Relaxed structures: Pm-3n Nb3Pt(100) on Pnma Sb2Se3(100)

5 cells of Nb3Pt(100) on 3 of Sb2Se3(100), with [02-1] along [001]; the film is strained by +3.8% and +0.9% in the plane and −1.4% along its normal. The learned potential PET-MAD placed the film on the substrate, for up to three pairs of terminations. DFT then relaxed up to 6 Å on each side of the interface, with the rest of the substrate held and the rest of the film rigid, and the same atoms of each slab alone.

The interface (75 Nb, 25 Pt, 48 Sb and 72 Se atoms), relaxed in r2SCAN+rVV10:
220
Lattice="0 11.6356 0 -11.9745 0 0 0 0 50.4" pbc="T T F"
Se -10.981 2.22 7.476
Se -6.989 2.22 7.476
Se -2.998 2.22 7.476
Sb -8.989 0.526 8.348
Sb -4.997 0.526 8.348
Sb -1.006 0.526 8.348
Se -8.986 5.281 8.294
Se -4.995 5.281 8.294
Se -1.004 5.281 8.294
Sb -10.982 4.043 9.538
Sb -6.991 4.043 9.538
Sb -2.999 4.043 9.538
Se -10.977 10.084 9.472
Se -6.986 10.084 9.472
Se -2.994 10.084 9.472
Sb -8.986 7.879 10.455
Sb -4.995 7.879 10.455
Sb -1.004 7.879 10.455
Se -8.983 1.492 10.727
Se -4.991 1.492 10.727
Se -1 1.492 10.727
Se -10.981 6.416 11.558
Se -6.989 6.416 11.558
Se -2.998 6.416 11.558
Sb -10.982 11.212 11.801
Sb -6.99 11.212 11.801
Sb -2.999 11.212 11.801
Se -8.981 9.385 12.626
Se -4.989 9.385 12.626
Se -0.998 9.385 12.626
Se -10.977 3.567 13.58
Se -6.985 3.567 13.58
Se -2.994 3.567 13.58
Sb -8.981 5.378 14.36
Sb -4.989 5.378 14.36
Sb -0.998 5.378 14.36
Se -8.981 0.633 14.572
Se -4.989 0.633 14.572
Se -0.998 0.633 14.572
Se -10.977 7.304 15.461
Se -6.985 7.304 15.461
Se -2.994 7.304 15.461
Sb -10.977 1.996 15.742
Sb -6.985 1.996 15.742
Sb -2.994 1.996 15.742
Sb -8.981 9.64 16.461
Sb -4.989 9.64 16.461
Sb -0.998 9.64 16.461
Se -8.981 4.331 16.742
Se -4.989 4.331 16.742
Se -0.998 4.331 16.742
Se -10.977 11.002 17.631
Se -6.985 11.002 17.631
Se -2.994 11.002 17.631
Sb -10.977 6.258 17.843
Sb -6.985 6.258 17.843
Sb -2.994 6.258 17.843
Se -8.981 8.068 18.622
Se -4.989 8.068 18.622
Se -0.998 8.068 18.622
Se -10.977 2.251 19.577
Se -6.985 2.251 19.577
Se -2.994 2.251 19.577
Sb -8.981 0.44 20.356
Sb -4.989 0.44 20.356
Sb -0.998 0.44 20.356
Se -8.981 5.184 20.568
Se -4.989 5.184 20.568
Se -0.998 5.184 20.568
Se -10.977 10.149 21.458
Se -6.985 10.149 21.458
Se -2.994 10.149 21.458
Sb -10.977 3.822 21.738
Sb -6.985 3.822 21.738
Sb -2.994 3.822 21.738
Sb -8.981 7.814 22.458
Sb -4.989 7.814 22.458
Sb -0.998 7.814 22.458
Se -8.981 1.487 22.738
Se -4.989 1.487 22.738
Se -0.998 1.487 22.738
Se -10.977 6.451 23.628
Se -6.985 6.451 23.628
Se -2.994 6.451 23.628
Sb -10.977 11.196 23.84
Sb -6.985 11.196 23.84
Sb -2.994 11.196 23.84
Se -8.981 9.385 24.619
Se -4.989 9.385 24.619
Se -0.998 9.385 24.619
Se -2.935 3.138 25.516
Se -10.845 3.199 25.614
Se -7.123 3.629 25.742
Sb -8.584 5.863 26.028
Sb -0.914 4.784 26.117
Se -5.367 0.655 26.671
Sb -4.831 5.672 26.928
Se -9.039 0.271 26.956
Se -0.839 0.222 27.258
Sb -10.658 8.688 27.277
Se -6.857 7.234 27.418
Sb -2.797 1.962 27.837
Sb -10.997 1.935 27.921
Se -10.501 6.247 27.941
Sb -6.967 2.306 27.97
Se -3.155 7.199 28.233
Se -1.131 3.922 28.546
Sb -5.403 10.342 28.456
Sb -8.394 9.904 28.588
Se -5.096 4.04 29.031
Se -5.269 0.758 30.339
Sb -3.242 5.973 30.59
Sb -8.331 6.841 30.685
Sb -11.23 5.483 30.809
Se -11.094 9.205 30.832
Se -0.879 1.599 30.894
Se -8.064 3.664 30.86
Se -8.467 0.509 30.967
Se -6.111 8.664 30.956
Se -3.018 9.502 31.048
Nb -5.963 5.195 31.535
Nb -8.505 9.622 31.549
Nb -3.152 0.505 31.796
Nb -10.444 2.87 31.752
Nb -1.022 7.555 31.786
Nb -6.415 0.468 32.766
Nb -8.971 5.097 33.014
Nb -10.105 7.521 32.979
Nb -3.95 7.539 32.973
Nb -5.139 9.863 33.014
Pt -4.512 2.775 33.111
Nb -1.574 2.843 33.127
Pt -7.035 7.429 33.145
Pt -9.466 0.533 33.218
Nb -0.336 0.559 33.232
Nb -7.371 2.841 33.161
Nb -2.891 5.076 33.159
Pt -0.032 5.135 33.282
Nb -11.184 9.89 33.275
Pt -2.08 9.932 33.312
Nb -5.785 5.163 34.181
Nb -3.421 0.543 34.297
Nb -10.563 2.859 34.292
Nb -1.048 7.48 34.311
Nb -8.132 9.842 34.264
Nb -8.201 6.888 35.523
Nb -5.809 8.068 35.546
Nb -8.172 1.099 35.588
Pt -1.025 1.681 35.627
Nb -5.795 2.226 35.588
Nb -3.422 3.454 35.602
Pt -8.185 4.007 35.595
Nb -10.566 5.747 35.594
Pt -3.429 6.38 35.587
Pt -10.571 8.642 35.596
Nb -3.436 9.247 35.609
Pt -5.811 11.016 35.555
Nb -1.038 4.592 35.696
Nb -0.995 10.392 35.706
Nb -10.55 11.561 35.699
Nb -3.414 0.525 36.897
Nb -10.57 2.857 36.904
Nb -5.815 5.175 36.858
Nb -1.003 7.495 36.904
Nb -8.181 9.801 36.866
Pt -9.395 0.52 38.144
Nb -6.408 0.524 38.141
Nb -0.416 0.517 38.143
Nb -7.601 2.844 38.143
Pt -4.605 2.847 38.144
Nb -1.618 2.851 38.141
Pt -11.79 5.175 38.144
Nb -8.803 5.178 38.141
Nb -2.811 5.171 38.143
Nb -9.996 7.498 38.143
Pt -7 7.502 38.144
Nb -4.013 7.506 38.141
Nb -11.197 9.833 38.141
Nb -5.206 9.825 38.143
Pt -2.21 9.829 38.144
Nb -3.4 0.527 39.474
Nb -10.585 2.854 39.474
Nb -5.795 5.181 39.474
Nb -1.006 7.508 39.474
Nb -8.19 9.836 39.474
Nb -8.181 1.098 40.649
Pt -0.987 1.699 40.63
Nb -5.808 2.283 40.615
Nb -3.391 3.425 40.649
Pt -8.172 4.026 40.63
Nb -1.018 4.61 40.615
Nb -10.575 5.753 40.649
Pt -3.382 6.353 40.63
Nb -8.203 6.937 40.615
Nb -5.786 8.08 40.649
Pt -10.567 8.68 40.63
Nb -3.413 9.264 40.615
Nb -0.996 10.407 40.649
Pt -5.777 11.007 40.63
Nb -10.598 11.591 40.615
Nb -3.43 0.535 42.096
Nb -10.614 2.862 42.096
Nb -5.825 5.189 42.096
Nb -1.035 7.516 42.096
Nb -8.22 9.843 42.096
Pt -9.616 0.425 43.001
Pt -4.826 2.752 43.001
Pt -0.037 5.079 43.001
Pt -7.221 7.406 43.001
Pt -2.432 9.733 43.001
Nb -6.518 0.441 43.053
Nb -0.593 0.421 43.06
Nb -7.778 2.749 43.06
Nb -1.728 2.768 43.053
Nb -8.912 5.096 43.053
Nb -2.988 5.076 43.06
Nb -10.173 7.403 43.06
Nb -4.123 7.423 43.053
Nb -11.307 9.75 43.053
Nb -5.383 9.73 43.06

The strained slab of Pm-3n Nb3Pt(100) alone (75 Nb and 25 Pt atoms), relaxed in r2SCAN+rVV10:
100
Lattice="0 11.6356 0 -11.9745 0 0 0 0 25.6" pbc="T T F"
Nb -3.361 0.487 7.22
Nb -10.544 2.813 7.22
Nb -5.752 5.139 7.22
Nb -0.963 7.466 7.22
Nb -8.148 9.794 7.22
Pt -9.357 0.502 8.259
Pt -4.565 2.826 8.258
Pt -11.749 5.153 8.258
Pt -6.961 7.482 8.259
Pt -2.172 9.811 8.259
Nb -6.357 0.501 8.389
Nb -0.41 0.555 8.397
Nb -1.566 2.828 8.389
Nb -7.594 2.883 8.397
Nb -8.751 5.156 8.389
Nb -2.805 5.209 8.398
Nb -9.991 7.536 8.397
Nb -3.961 7.483 8.389
Nb -11.146 9.81 8.389
Nb -5.2 9.864 8.397
Nb -3.375 0.511 9.636
Nb -10.559 2.838 9.635
Nb -5.769 5.165 9.635
Nb -0.98 7.493 9.634
Nb -8.164 9.819 9.635
Nb -8.155 1.119 10.846
Nb -5.793 2.272 10.841
Nb -3.366 3.447 10.846
Nb -1.004 4.599 10.841
Nb -10.55 5.774 10.846
Nb -8.188 6.926 10.841
Nb -5.761 8.101 10.846
Nb -3.398 9.253 10.841
Nb -0.971 10.428 10.847
Nb -10.583 11.581 10.841
Pt -0.997 1.698 10.92
Pt -8.181 4.025 10.92
Pt -3.392 6.353 10.92
Pt -10.576 8.68 10.92
Pt -5.786 11.007 10.92
Nb -3.396 0.524 12.199
Nb -10.58 2.851 12.199
Nb -5.791 5.177 12.199
Nb -1.001 7.505 12.199
Nb -8.186 9.831 12.199
Pt -9.376 0.528 13.418
Nb -6.389 0.532 13.415
Nb -0.397 0.525 13.417
Nb -7.582 2.852 13.417
Pt -4.586 2.855 13.418
Nb -1.599 2.859 13.415
Pt -11.771 5.182 13.418
Nb -8.784 5.186 13.415
Nb -2.792 5.179 13.417
Nb -9.976 7.506 13.417
Pt -6.981 7.509 13.418
Nb -3.994 7.513 13.415
Nb -11.178 9.841 13.415
Nb -5.187 9.833 13.417
Pt -2.191 9.836 13.418
Nb -3.381 0.535 14.748
Nb -10.566 2.862 14.748
Nb -5.776 5.189 14.748
Nb -0.986 7.516 14.748
Nb -8.171 9.844 14.748
Nb -8.161 1.106 15.923
Pt -0.968 1.707 15.904
Nb -5.789 2.291 15.89
Nb -3.372 3.433 15.923
Pt -8.153 4.034 15.904
Nb -0.999 4.618 15.89
Nb -10.556 5.76 15.923
Pt -3.363 6.361 15.904
Nb -8.184 6.945 15.89
Nb -5.766 8.087 15.923
Pt -10.548 8.688 15.904
Nb -3.394 9.272 15.89
Nb -0.977 10.415 15.923
Pt -5.758 11.015 15.904
Nb -10.579 11.599 15.89
Nb -3.411 0.542 17.37
Nb -10.595 2.869 17.37
Nb -5.806 5.197 17.37
Nb -1.016 7.524 17.37
Nb -8.2 9.851 17.37
Pt -9.597 0.433 18.275
Nb -6.498 0.449 18.327
Nb -0.574 0.429 18.334
Nb -7.759 2.756 18.334
Pt -4.807 2.76 18.275
Nb -1.709 2.776 18.327
Nb -8.893 5.103 18.327
Nb -2.969 5.083 18.334
Pt -0.018 5.087 18.275
Nb -10.154 7.411 18.334
Pt -7.202 7.414 18.275
Nb -4.104 7.43 18.327
Nb -5.364 9.738 18.334
Pt -2.412 9.741 18.275
Nb -11.288 9.758 18.327

The interface (75 Nb, 25 Pt, 48 Sb and 72 Se atoms), relaxed in r2SCAN+rVV10:
220
Lattice="0 11.6356 0 -11.9745 0 0 0 0 50.4" pbc="T T F"
Se -10.981 2.22 7.179
Se -6.989 2.22 7.179
Se -2.998 2.22 7.179
Se -8.986 5.281 7.997
Se -4.995 5.281 7.997
Se -1.004 5.281 7.997
Sb -8.989 0.526 8.052
Sb -4.997 0.526 8.052
Sb -1.006 0.526 8.052
Sb -10.982 4.043 9.241
Sb -6.991 4.043 9.241
Sb -2.999 4.043 9.241
Se -10.977 10.084 9.175
Se -6.986 10.084 9.175
Se -2.994 10.084 9.175
Sb -8.986 7.879 10.158
Sb -4.995 7.879 10.158
Sb -1.004 7.879 10.158
Se -8.983 1.492 10.43
Se -4.991 1.492 10.43
Se -1 1.492 10.43
Se -10.981 6.416 11.261
Se -6.989 6.416 11.261
Se -2.998 6.416 11.261
Sb -10.982 11.212 11.504
Sb -6.99 11.212 11.504
Sb -2.999 11.212 11.504
Se -8.981 9.385 12.329
Se -4.989 9.385 12.329
Se -0.998 9.385 12.329
Se -10.977 3.567 13.284
Se -6.985 3.567 13.284
Se -2.994 3.567 13.284
Sb -8.981 5.378 14.063
Sb -4.989 5.378 14.063
Sb -0.998 5.378 14.063
Se -8.981 0.633 14.275
Se -4.989 0.633 14.275
Se -0.998 0.633 14.275
Se -10.977 7.304 15.164
Se -6.985 7.304 15.164
Se -2.994 7.304 15.164
Sb -10.977 1.996 15.445
Sb -6.985 1.996 15.445
Sb -2.994 1.996 15.445
Sb -8.981 9.64 16.164
Sb -4.989 9.64 16.164
Sb -0.998 9.64 16.164
Se -8.981 4.331 16.445
Se -4.989 4.331 16.445
Se -0.998 4.331 16.445
Se -10.977 11.002 17.334
Se -6.985 11.002 17.334
Se -2.994 11.002 17.334
Sb -10.977 6.258 17.546
Sb -6.985 6.258 17.546
Sb -2.994 6.258 17.546
Se -8.981 8.068 18.326
Se -4.989 8.068 18.326
Se -0.998 8.068 18.326
Se -10.977 2.251 19.28
Se -6.985 2.251 19.28
Se -2.994 2.251 19.28
Sb -8.981 0.44 20.059
Sb -4.989 0.44 20.059
Sb -0.998 0.44 20.059
Se -8.981 5.184 20.271
Se -4.989 5.184 20.271
Se -0.998 5.184 20.271
Se -10.977 10.149 21.161
Se -6.985 10.149 21.161
Se -2.994 10.149 21.161
Sb -10.977 3.822 21.441
Sb -6.985 3.822 21.441
Sb -2.994 3.822 21.441
Sb -8.981 7.814 22.161
Sb -4.989 7.814 22.161
Sb -0.998 7.814 22.161
Se -8.981 1.487 22.441
Se -4.989 1.487 22.441
Se -0.998 1.487 22.441
Se -10.977 6.451 23.331
Se -6.985 6.451 23.331
Se -2.994 6.451 23.331
Sb -10.977 11.196 23.543
Sb -6.985 11.196 23.543
Sb -2.994 11.196 23.543
Se -8.981 9.385 24.322
Se -4.989 9.385 24.322
Se -0.998 9.385 24.322
Se -10.813 3.555 25.226
Se -3.152 3.686 25.21
Se -6.831 3.597 25.482
Sb -5.005 5.742 25.689
Sb -1.113 5.493 26.026
Se -4.898 0.418 26.247
Se -1.103 0.555 26.324
Sb -9.06 5.259 26.494
Se -8.64 0.472 26.579
Sb -3.02 1.985 27.229
Se -3.023 7.142 27.151
Sb -9.829 9.317 27.304
Sb -11.071 2.173 27.404
Sb -6.705 1.9 27.476
Se -11.014 6.926 27.459
Sb -6.918 8.953 27.705
Se -6.634 6.377 27.76
Se -0.957 4.041 28.192
Se -9.079 3.861 28.832
Sb -3.378 5.94 29.637
Se -5.51 11.491 29.838
Sb -2.762 0.008 29.93
Se -10.145 8.925 30.001
Se -0.168 1.457 30.222
Se -1.755 9.221 30.28
Se -6.111 4.39 30.517
Sb -11.89 5.934 30.567
Sb -6.763 8.444 30.612
Se -8.715 0.854 30.746
Se -3.58 2.943 30.711
Nb -9.616 4.271 31.492
Nb -4.877 6.661 31.922
Nb -2.313 7.454 32.022
Nb -11.846 8.857 32.013
Nb -4.666 0.817 32.105
Pt -7.144 2.545 32.149
Nb -11.807 3.192 32.052
Pt -2.376 4.715 32.144
Nb -9.422 10.078 32.1
Nb -6.955 11.179 32.053
Nb -2.036 1.662 32.196
Nb -7.362 5.605 32.234
Pt -9.625 7.097 32.218
Pt -11.725 0.044 32.302
Pt -4.678 9.434 32.268
Nb -4.797 3.74 32.995
Nb -2.3 10.49 32.976
Nb -9.524 1.542 33.153
Nb -11.894 5.911 33.352
Nb -7.146 8.313 33.358
Nb -6.482 1.336 34.539
Nb -2.973 5.92 34.534
Pt -1.076 8.267 34.528
Pt -3.48 1.319 34.559
Nb -1.678 3.628 34.592
Pt -10.627 3.672 34.604
Nb -7.716 3.663 34.563
Nb -8.961 5.939 34.62
Pt -5.886 5.965 34.602
Nb -10.085 8.332 34.567
Nb -4.053 8.272 34.573
Nb -11.317 10.608 34.619
Pt -8.246 10.684 34.576
Nb -5.23 10.661 34.584
Nb -0.457 1.333 34.65
Nb -4.689 3.618 35.718
Nb -2.306 10.613 35.713
Nb -9.458 1.296 35.766
Nb -11.914 6.003 35.844
Nb -7.094 8.319 35.847
Pt -11.878 0.158 37.116
Nb -4.694 0.746 37.115
Nb -2.289 1.902 37.114
Pt -7.088 2.486 37.116
Nb -11.879 3.073 37.115
Nb -9.474 4.229 37.114
Pt -2.298 4.813 37.116
Nb -7.089 5.4 37.115
Nb -4.684 6.556 37.114
Pt -9.483 7.14 37.116
Nb -2.3 7.727 37.115
Nb -11.869 8.883 37.114
Pt -4.693 9.467 37.116
Nb -9.484 10.054 37.115
Nb -7.079 11.21 37.114
Nb -9.489 1.325 38.351
Nb -4.699 3.652 38.351
Nb -11.884 5.979 38.351
Nb -7.094 8.306 38.351
Nb -2.304 10.634 38.351
Pt -3.499 1.322 39.635
Pt -10.684 3.649 39.635
Pt -5.894 5.976 39.635
Pt -1.104 8.303 39.635
Pt -8.289 10.631 39.635
Nb -6.492 1.317 39.674
Nb -0.513 1.321 39.677
Nb -7.697 3.648 39.677
Nb -1.702 3.644 39.674
Nb -8.887 5.972 39.674
Nb -2.908 5.975 39.677
Nb -10.092 8.302 39.677
Nb -4.097 8.299 39.674
Nb -11.282 10.626 39.674
Nb -5.302 10.629 39.677
Nb -9.491 1.317 40.901
Nb -4.701 3.644 40.901
Nb -11.886 5.971 40.901
Nb -7.096 8.298 40.901
Nb -2.306 10.626 40.901
Nb -4.683 0.745 42.102
Nb -2.316 1.905 42.101
Nb -11.868 3.072 42.102
Nb -9.501 4.232 42.101
Nb -7.078 5.399 42.102
Nb -4.711 6.559 42.101
Nb -2.288 7.726 42.102
Nb -11.896 8.886 42.101
Nb -9.473 10.053 42.102
Nb -7.106 11.213 42.101
Pt -11.89 0.153 42.212
Pt -7.1 2.48 42.212
Pt -2.311 4.807 42.212
Pt -9.495 7.134 42.212
Pt -4.705 9.461 42.212
Nb -9.51 1.315 43.282
Nb -4.72 3.642 43.282
Nb -11.905 5.969 43.282
Nb -7.115 8.296 43.282
Nb -2.325 10.623 43.282

The strained slab of Pm-3n Nb3Pt(100) alone (75 Nb and 25 Pt atoms), relaxed in r2SCAN+rVV10:
100
Lattice="0 11.6356 0 -11.9745 0 0 0 0 25.6" pbc="T T F"
Nb -4.617 0.802 7.223
Nb -2.196 1.963 7.196
Nb -11.815 3.147 7.222
Nb -9.373 4.287 7.215
Nb -7.038 5.486 7.205
Nb -4.575 6.613 7.221
Nb -2.236 7.815 7.199
Nb -11.78 8.933 7.231
Nb -9.408 10.146 7.206
Nb -7.02 11.287 7.213
Pt -11.801 0.224 7.33
Pt -6.983 2.567 7.328
Pt -2.234 4.875 7.328
Pt -9.386 7.224 7.331
Pt -4.611 9.543 7.329
Nb -9.408 1.406 8.212
Nb -4.617 3.712 8.209
Nb -11.795 6.041 8.201
Nb -6.985 8.372 8.204
Nb -2.214 10.706 8.215
Pt -3.41 1.403 9.634
Pt -10.604 3.729 9.639
Pt -5.809 6.037 9.631
Pt -1.029 8.371 9.636
Pt -8.201 10.692 9.635
Nb -6.392 1.379 9.687
Nb -0.442 1.402 9.693
Nb -7.638 3.725 9.692
Nb -1.593 3.711 9.691
Nb -8.781 6.039 9.694
Nb -2.83 6.058 9.692
Nb -10.028 8.383 9.69
Nb -3.996 8.359 9.693
Nb -11.172 10.693 9.69
Nb -5.227 10.716 9.691
Nb -11.797 6.05 10.849
Nb -9.404 1.393 10.852
Nb -4.616 3.718 10.852
Nb -7.004 8.372 10.851
Nb -2.22 10.701 10.853
Pt -11.798 0.227 12.18
Nb -4.615 0.814 12.18
Nb -2.21 1.971 12.179
Pt -7.008 2.554 12.18
Nb -11.8 3.142 12.18
Nb -9.394 4.298 12.179
Pt -2.218 4.882 12.18
Nb -7.01 5.469 12.18
Nb -4.604 6.625 12.179
Pt -9.403 7.209 12.18
Nb -2.22 7.796 12.18
Nb -11.789 8.952 12.179
Pt -4.613 9.536 12.18
Nb -9.405 10.123 12.18
Nb -6.999 11.28 12.179
Nb -9.409 1.394 13.415
Nb -4.62 3.721 13.415
Nb -11.804 6.048 13.415
Nb -7.015 8.376 13.415
Nb -2.225 10.703 13.415
Nb -6.412 1.386 14.739
Pt -3.42 1.391 14.7
Nb -0.433 1.39 14.742
Pt -10.604 3.718 14.7
Nb -7.618 3.717 14.742
Nb -1.622 3.713 14.739
Nb -8.807 6.041 14.739
Pt -5.814 6.045 14.7
Nb -2.828 6.044 14.742
Nb -10.012 8.371 14.742
Nb -4.017 8.368 14.739
Pt -1.025 8.373 14.7
Nb -11.202 10.695 14.739
Pt -8.209 10.7 14.7
Nb -5.223 10.698 14.742
Nb -9.411 1.386 15.966
Nb -4.622 3.713 15.966
Nb -11.806 6.04 15.966
Nb -7.017 8.367 15.966
Nb -2.227 10.694 15.966
Nb -4.603 0.814 17.166
Nb -2.237 1.974 17.166
Nb -11.788 3.141 17.166
Nb -9.421 4.301 17.166
Nb -6.998 5.468 17.166
Nb -4.632 6.628 17.166
Nb -2.208 7.795 17.166
Nb -11.816 8.955 17.166
Nb -9.393 10.123 17.166
Nb -7.027 11.282 17.166
Pt -11.81 0.222 17.277
Pt -7.021 2.549 17.277
Pt -2.231 4.876 17.277
Pt -9.416 7.203 17.277
Pt -4.626 9.53 17.277
Nb -9.43 1.384 18.347
Nb -4.64 3.711 18.347
Nb -11.825 6.038 18.347
Nb -7.035 8.365 18.347
Nb -2.245 10.693 18.347
